Relaxed structures from a DFT study of the bcc W(110) / D022 Al3Ti(112) junction

They can include metastable forms and reference structures, such as a clean host or a free molecule. Learned potentials proposed many of the starting structures, and made any amorphous part.

The stack (45 Al, 15 Ti and 60 W atoms), relaxed in r2SCAN under constraints:
120
Lattice="5.4489 0 0 0 15.3576 0 0 0 34" pbc="T T F"
W 0.908 1.28 6.5
W 3.633 1.28 6.5
W 0 3.839 6.5
W 2.724 3.839 6.5
W 1.816 6.399 6.5
W 4.541 6.399 6.5
W 0.908 8.959 6.5
W 3.633 8.959 6.5
W 0 11.518 6.5
W 2.724 11.518 6.5
W 1.816 14.078 6.5
W 4.541 14.078 6.5
W 0 0 8.757
W 2.724 0 8.757
W 1.816 2.56 8.757
W 4.541 2.56 8.757
W 0.908 5.119 8.757
W 3.633 5.119 8.757
W 0 7.679 8.757
W 2.724 7.679 8.757
W 1.816 10.238 8.757
W 4.541 10.238 8.757
W 0.908 12.798 8.757
W 3.633 12.798 8.757
W 0.908 1.283 11.016
W 3.632 1.283 11.018
W 2.718 3.842 11.026
W 5.447 3.842 11.029
W 1.814 6.396 11.022
W 4.539 6.394 11.025
W 0.906 8.954 11.013
W 3.63 8.955 11.013
W 0.001 11.519 11.013
W 2.725 11.516 11.006
W 1.818 14.08 11.011
W 4.54 14.079 11.014
W 1.819 10.242 13.249
W 4.542 10.244 13.243
W 0.918 12.796 13.25
W 2.72 0.002 13.252
W 1.814 2.558 13.271
W 4.537 2.562 13.276
W 0.892 5.116 13.301
W 3.624 5.125 13.288
W 2.714 7.67 13.266
W 5.442 7.679 13.261
W 3.634 12.8 13.26
W 5.448 15.352 13.255
W 3.632 1.247 15.536
W 0.897 1.261 15.485
W 2.681 3.781 15.525
W 0.911 8.983 15.482
W 3.635 8.978 15.464
W 0.023 11.535 15.496
W 2.739 11.521 15.521
W 1.821 14.082 15.514
W 4.536 14.062 15.469
W 5.417 3.826 15.57
W 1.818 6.428 15.562
W 4.503 6.417 15.568
Al 5.265 0.104 17.671
Al 4.848 10.13 17.654
Al 0.959 12.795 17.709
Al 3.681 12.783 17.716
Ti 2.544 0 17.769
Al 1.283 2.631 17.751
Al 3.974 2.672 17.784
Ti 2.524 5.093 17.849
Al 0.818 7.69 17.816
Al 3.531 7.66 17.795
Ti 2.118 10.146 17.76
Al 5.229 5.251 17.893
Al 1.065 1.11 20.045
Al 0.92 11.335 20.036
Al 3.663 11.315 20.038
Al 2.341 13.871 20.05
Ti 5.052 13.9 20.004
Al 3.794 1.105 20.05
Al 2.462 3.629 20.102
Ti 5.183 3.667 20.081
Al 1.058 6.216 20.122
Al 3.777 6.222 20.119
Al 2.325 8.762 20.096
Ti 5.055 8.774 20.081
Ti 2.397 2.178 22.342
Al 5.122 2.179 22.346
Ti 2.381 7.307 22.349
Ti 2.35 12.424 22.324
Al 5.076 12.436 22.329
Al 1.008 14.983 22.337
Al 3.728 14.98 22.335
Al 1.04 4.741 22.367
Al 3.765 4.743 22.373
Al 5.103 7.319 22.368
Al 0.998 9.879 22.354
Al 3.72 9.876 22.351
Al 2.377 0.724 24.634
Ti 5.101 0.724 24.634
Al 1.017 3.284 24.634
Al 3.737 3.284 24.634
Al 2.377 5.844 24.634
Ti 5.101 5.844 24.634
Al 1.017 8.403 24.634
Al 3.737 8.403 24.634
Al 2.377 10.963 24.634
Ti 5.101 10.963 24.634
Al 1.017 13.522 24.634
Al 3.737 13.522 24.634
Al 1.013 1.823 26.914
Al 3.741 1.823 26.914
Ti 2.377 4.382 26.914
Al 5.101 4.382 26.914
Al 1.013 6.942 26.914
Al 3.741 6.942 26.914
Ti 2.377 9.502 26.914
Al 5.101 9.502 26.914
Al 1.013 12.061 26.914
Al 3.741 12.061 26.914
Ti 2.377 14.621 26.914
Al 5.101 14.621 26.914

The stack (45 Al, 15 Ti and 60 W atoms), relaxed in r2SCAN under constraints:
120
Lattice="5.4489 0 0 0 15.3576 0 0 0 34" pbc="T T F"
W 0.908 1.28 6.5
W 3.633 1.28 6.5
W 0 3.839 6.5
W 2.724 3.839 6.5
W 1.816 6.399 6.5
W 4.541 6.399 6.5
W 0.908 8.959 6.5
W 3.633 8.959 6.5
W 0 11.518 6.5
W 2.724 11.518 6.5
W 1.816 14.078 6.5
W 4.541 14.078 6.5
W 0 0 8.757
W 2.724 0 8.757
W 1.816 2.56 8.757
W 4.541 2.56 8.757
W 0.908 5.119 8.757
W 3.633 5.119 8.757
W 0 7.679 8.757
W 2.724 7.679 8.757
W 1.816 10.238 8.757
W 4.541 10.238 8.757
W 0.908 12.798 8.757
W 3.633 12.798 8.757
W 0.906 1.278 11.01
W 3.634 1.275 11.013
W 0 3.839 11.006
W 2.726 3.841 11.013
W 1.815 6.4 11.016
W 4.541 6.402 11.013
W 0.908 8.961 11.02
W 3.632 8.962 11.018
W 2.723 11.519 11.027
W 5.444 11.52 11.026
W 1.815 14.072 11.024
W 4.541 14.074 11.02
W 1.819 2.566 13.24
W 4.545 2.565 13.246
W 2.72 0.001 13.254
W 0.909 5.122 13.262
W 3.642 5.117 13.252
W 2.722 7.672 13.26
W 5.443 7.68 13.256
W 1.811 10.238 13.275
W 4.541 10.237 13.272
W 0.907 12.801 13.285
W 3.62 12.792 13.297
W 5.446 15.35 13.264
W 0.913 1.295 15.455
W 3.633 1.307 15.482
W 0.009 3.83 15.526
W 2.738 3.851 15.488
W 1.802 6.38 15.48
W 4.541 6.395 15.517
W 0.903 8.933 15.537
W 3.619 8.937 15.489
W 5.408 11.475 15.54
W 4.564 14.129 15.53
W 2.721 11.511 15.565
W 1.807 14.094 15.583
Al 2.031 2.472 17.646
Al 0.87 5.128 17.722
Al 3.601 5.136 17.707
Al 2.458 7.816 17.682
Ti 4.748 2.47 17.761
Ti 5.188 7.699 17.77
Al 3.865 10.303 17.774
Al 1.104 10.366 17.804
Al 0.638 15.314 17.766
Al 3.367 15.333 17.777
Ti 4.965 12.779 17.859
Al 2.231 12.884 17.924
Al 0.803 3.644 20.034
Al 3.512 3.665 20.028
Ti 2.204 6.231 20.004
Al 4.943 6.201 20.049
Ti 2.166 1.099 20.067
Al 4.888 1.088 20.091
Al 0.94 8.793 20.063
Al 3.66 8.792 20.064
Ti 2.304 11.34 20.107
Al 5.028 11.316 20.112
Al 0.863 13.906 20.124
Al 3.593 13.899 20.112
Al 0.842 2.203 22.348
Al 2.208 4.76 22.327
Ti 4.93 4.75 22.324
Al 0.862 7.304 22.34
Al 3.592 7.305 22.341
Ti 4.942 14.992 22.346
Al 3.568 2.207 22.352
Al 2.255 9.862 22.359
Ti 4.98 9.861 22.35
Al 0.889 12.43 22.379
Al 3.612 12.428 22.372
Al 2.216 15.007 22.366
Al 0.862 0.73 24.636
Al 3.591 0.73 24.636
Ti 2.226 3.29 24.636
Al 4.951 3.29 24.636
Al 0.862 5.849 24.636
Al 3.591 5.849 24.636
Ti 2.226 8.409 24.636
Al 4.951 8.409 24.636
Al 0.862 10.968 24.636
Al 3.591 10.968 24.636
Ti 2.226 13.528 24.636
Al 4.951 13.528 24.636
Al 2.226 1.828 26.916
Ti 4.951 1.828 26.916
Al 0.866 4.388 26.916
Al 3.587 4.388 26.916
Al 2.226 6.948 26.916
Ti 4.951 6.948 26.916
Al 0.866 9.507 26.916
Al 3.587 9.507 26.916
Al 2.226 12.067 26.916
Ti 4.951 12.067 26.916
Al 0.866 14.626 26.916
Al 3.587 14.626 26.916

The stack (45 Al, 15 Ti and 60 W atoms), relaxed in r2SCAN under constraints:
120
Lattice="5.4489 0 0 0 15.3576 0 0 0 34" pbc="T T F"
W 0.908 1.28 6.5
W 3.633 1.28 6.5
W 0 3.839 6.5
W 2.724 3.839 6.5
W 1.816 6.399 6.5
W 4.541 6.399 6.5
W 0.908 8.959 6.5
W 3.633 8.959 6.5
W 0 11.518 6.5
W 2.724 11.518 6.5
W 1.816 14.078 6.5
W 4.541 14.078 6.5
W 0 0 8.757
W 2.724 0 8.757
W 1.816 2.56 8.757
W 4.541 2.56 8.757
W 0.908 5.119 8.757
W 3.633 5.119 8.757
W 0 7.679 8.757
W 2.724 7.679 8.757
W 1.816 10.238 8.757
W 4.541 10.238 8.757
W 0.908 12.798 8.757
W 3.633 12.798 8.757
W 0.907 1.281 11.011
W 3.632 1.283 11.013
W 2.722 3.842 11.024
W 5.445 3.843 11.02
W 1.818 6.398 11.022
W 4.54 6.4 11.023
W 0.906 8.957 11.021
W 3.63 8.956 11.02
W 0.003 11.515 11.011
W 2.726 11.515 11.018
W 1.816 14.078 11.01
W 4.543 14.077 11.011
W 0 0.004 13.245
W 2.726 0.001 13.245
W 3.637 12.797 13.249
W 1.813 2.565 13.271
W 4.545 2.558 13.261
W 0.895 5.126 13.275
W 3.622 5.117 13.285
W 0 7.673 13.268
W 2.719 7.677 13.274
W 1.82 10.24 13.267
W 4.542 10.233 13.271
W 0.911 12.797 13.257
W 0.908 1.249 15.535
W 3.627 1.276 15.481
W 2.674 3.813 15.52
W 5.421 3.8 15.518
W 1.782 6.397 15.55
W 4.511 6.385 15.542
W 0.917 8.974 15.533
W 3.665 8.972 15.501
W 2.766 11.541 15.544
W 0.022 11.565 15.501
W 1.821 14.075 15.452
W 4.545 14.103 15.503
Al 2.73 0.002 17.649
Al 1.527 2.622 17.749
Al 4.273 2.625 17.715
Al 1.197 12.732 17.714
Al 3.918 12.758 17.733
Ti 0.327 5.142 17.793
Al 3.035 5.296 17.75
Al 2.51 10.142 17.762
Ti 5.229 10.189 17.795
Ti 0.001 15.31 17.767
Al 1.394 7.73 17.878
Al 4.146 7.736 17.859
Al 1.364 1.094 20.034
Al 4.082 1.112 20.019
Ti 2.774 3.681 20.027
Ti 2.655 13.892 20.027
Al 0.063 3.64 20.066
Al 1.452 6.222 20.112
Al 4.176 6.221 20.118
Al 0.023 8.755 20.112
Ti 2.755 8.768 20.117
Al 1.312 11.322 20.069
Al 4.017 11.328 20.064
Al 5.388 13.867 20.063
Ti 0.005 2.183 22.328
Al 2.732 2.185 22.327
Al 2.706 12.44 22.343
Ti 5.431 12.424 22.331
Al 1.347 14.987 22.336
Al 4.076 14.993 22.34
Al 1.384 4.735 22.361
Al 4.111 4.735 22.354
Ti 0.034 7.301 22.362
Al 2.755 7.307 22.375
Al 1.374 9.872 22.366
Al 4.1 9.871 22.364
Al 0.005 0.724 24.634
Ti 2.73 0.724 24.634
Al 1.366 3.283 24.634
Al 4.094 3.283 24.634
Al 0.005 5.843 24.634
Ti 2.73 5.843 24.634
Al 1.366 8.402 24.634
Al 4.094 8.402 24.634
Al 0.005 10.962 24.634
Ti 2.73 10.962 24.634
Al 1.366 13.522 24.634
Al 4.094 13.522 24.634
Al 1.37 1.822 26.915
Al 4.09 1.822 26.915
Ti 0.005 4.382 26.915
Al 2.73 4.382 26.915
Al 1.37 6.941 26.915
Al 4.09 6.941 26.915
Ti 0.005 9.501 26.915
Al 2.73 9.501 26.915
Al 1.37 12.06 26.915
Al 4.09 12.06 26.915
Ti 0.005 14.62 26.915
Al 2.73 14.62 26.915

One of the parted halves (60 W atoms), relaxed in r2SCAN with the first 24 atoms held:
60
Lattice="5.4489 0 0 0 15.3576 0 0 0 34" pbc="T T F"
W 0.908 1.28 6.5
W 3.633 1.28 6.5
W 0 3.839 6.5
W 2.724 3.839 6.5
W 1.816 6.399 6.5
W 4.541 6.399 6.5
W 0.908 8.959 6.5
W 3.633 8.959 6.5
W 0 11.518 6.5
W 2.724 11.518 6.5
W 1.816 14.078 6.5
W 4.541 14.078 6.5
W 0 0 8.757
W 2.724 0 8.757
W 1.816 2.56 8.757
W 4.541 2.56 8.757
W 0.908 5.119 8.757
W 3.633 5.119 8.757
W 0 7.679 8.757
W 2.724 7.679 8.757
W 1.816 10.238 8.757
W 4.541 10.238 8.757
W 0.908 12.798 8.757
W 3.633 12.798 8.757
W 0.908 1.28 11.016
W 3.633 1.28 11.016
W 0 3.839 11.016
W 2.725 3.839 11.016
W 1.816 6.399 11.016
W 4.541 6.399 11.016
W 0.908 8.958 11.016
W 3.632 8.958 11.016
W 0 11.518 11.016
W 2.724 11.518 11.016
W 1.816 14.077 11.016
W 4.541 14.077 11.016
W 0 -0.001 13.276
W 2.725 -0.001 13.276
W 1.816 2.559 13.276
W 4.541 2.559 13.276
W 0.908 5.119 13.276
W 3.633 5.119 13.276
W 0 7.678 13.276
W 2.724 7.678 13.276
W 1.816 10.238 13.276
W 4.541 10.238 13.276
W 0.908 12.798 13.276
W 3.633 12.798 13.276
W 0.909 1.279 15.461
W 3.633 1.28 15.461
W 0 3.839 15.461
W 2.724 3.839 15.461
W 1.818 6.399 15.46
W 4.542 6.399 15.461
W 0.907 8.958 15.461
W 3.632 8.957 15.461
W 2.724 11.516 15.461
W 5.448 11.517 15.46
W 1.817 14.077 15.461
W 4.541 14.077 15.461

One of the parted halves (45 Al and 15 Ti atoms), relaxed in r2SCAN with the first 24 atoms held:
60
Lattice="5.4489 0 0 0 15.3576 0 0 0 34" pbc="T T F"
Al 0.005 0.724 24.634
Ti 2.73 0.724 24.634
Al 1.366 3.283 24.634
Al 4.094 3.283 24.634
Al 0.005 5.843 24.634
Ti 2.73 5.843 24.634
Al 1.366 8.402 24.634
Al 4.094 8.402 24.634
Al 0.005 10.962 24.634
Ti 2.73 10.962 24.634
Al 1.366 13.522 24.634
Al 4.094 13.522 24.634
Al 1.37 1.822 26.915
Al 4.09 1.822 26.915
Ti 0.005 4.382 26.915
Al 2.73 4.382 26.915
Al 1.37 6.941 26.915
Al 4.09 6.941 26.915
Ti 0.005 9.501 26.915
Al 2.73 9.501 26.915
Al 1.37 12.06 26.915
Al 4.09 12.06 26.915
Ti 0.005 14.62 26.915
Al 2.73 14.62 26.915
Al 2.734 0.155 17.7
Al 2.734 5.272 17.697
Al 2.734 10.392 17.696
Al 1.321 2.582 17.795
Al 4.14 2.585 17.795
Al 1.326 7.7 17.796
Al 4.144 7.703 17.796
Al 1.324 12.821 17.796
Al 4.142 12.823 17.796
Ti 0.01 5.094 17.872
Ti 0.009 10.213 17.874
Ti 0.009 15.333 17.873
Ti 2.731 3.662 20.025
Ti 2.733 8.781 20.024
Ti 2.732 13.9 20.025
Al 1.359 1.088 20.062
Al 4.103 1.088 20.06
Al 0.007 3.626 20.102
Al 1.359 6.206 20.062
Al 4.103 6.207 20.059
Al 0.008 8.744 20.103
Al 1.359 11.325 20.061
Al 4.103 11.326 20.059
Al 0.008 13.864 20.102
Al 2.731 2.184 22.337
Al 2.731 7.303 22.336
Al 2.731 12.422 22.337
Ti 0.007 2.181 22.359
Al 1.366 4.746 22.352
Al 4.095 4.747 22.351
Ti 0.006 7.3 22.359
Al 1.366 9.865 22.352
Al 4.096 9.866 22.351
Ti 0.006 12.419 22.359
Al 1.367 14.985 22.352
Al 4.096 14.985 22.351

One of the parted halves (45 Al and 15 Ti atoms, net moment 0.2 μB), relaxed in r2SCAN with the first 24 atoms held:
60
Lattice="5.4489 0 0 0 15.3576 0 0 0 34" pbc="T T F"
Al 0.005 0.724 24.634
Ti 2.73 0.724 24.634
Al 1.366 3.283 24.634
Al 4.094 3.283 24.634
Al 0.005 5.843 24.634
Ti 2.73 5.843 24.634
Al 1.366 8.402 24.634
Al 4.094 8.402 24.634
Al 0.005 10.962 24.634
Ti 2.73 10.962 24.634
Al 1.366 13.522 24.634
Al 4.094 13.522 24.634
Al 1.37 1.822 26.915
Al 4.09 1.822 26.915
Ti 0.005 4.382 26.915
Al 2.73 4.382 26.915
Al 1.37 6.941 26.915
Al 4.09 6.941 26.915
Ti 0.005 9.501 26.915
Al 2.73 9.501 26.915
Al 1.37 12.06 26.915
Al 4.09 12.06 26.915
Ti 0.005 14.62 26.915
Al 2.73 14.62 26.915
Al 2.732 0.172 17.726
Al 2.733 5.313 17.737
Al 2.733 10.423 17.729
Al 1.323 2.575 17.809
Al 4.139 2.577 17.81
Al 1.321 7.705 17.807
Al 4.142 7.707 17.807
Al 1.32 12.819 17.798
Al 4.142 12.819 17.799
Ti 0.008 5.097 17.86
Ti 0.008 10.219 17.862
Ti 0.007 15.331 17.859
Ti 2.731 3.661 20.021
Ti 2.732 8.781 20.026
Ti 2.731 13.899 20.023
Al 1.359 1.084 20.07
Al 4.101 1.085 20.068
Al 0.006 3.632 20.102
Al 1.358 6.207 20.07
Al 4.103 6.208 20.068
Al 0.007 8.755 20.106
Al 1.357 11.326 20.067
Al 4.104 11.326 20.066
Al 0.006 13.864 20.102
Al 2.73 2.187 22.339
Al 2.731 7.307 22.341
Al 2.731 12.424 22.338
Ti 0.006 2.182 22.359
Al 1.365 4.745 22.352
Al 4.095 4.745 22.352
Ti 0.006 7.299 22.361
Al 1.366 9.864 22.352
Al 4.096 9.865 22.352
Ti 0.006 12.42 22.36
Al 1.366 14.984 22.353
Al 4.095 14.984 22.353
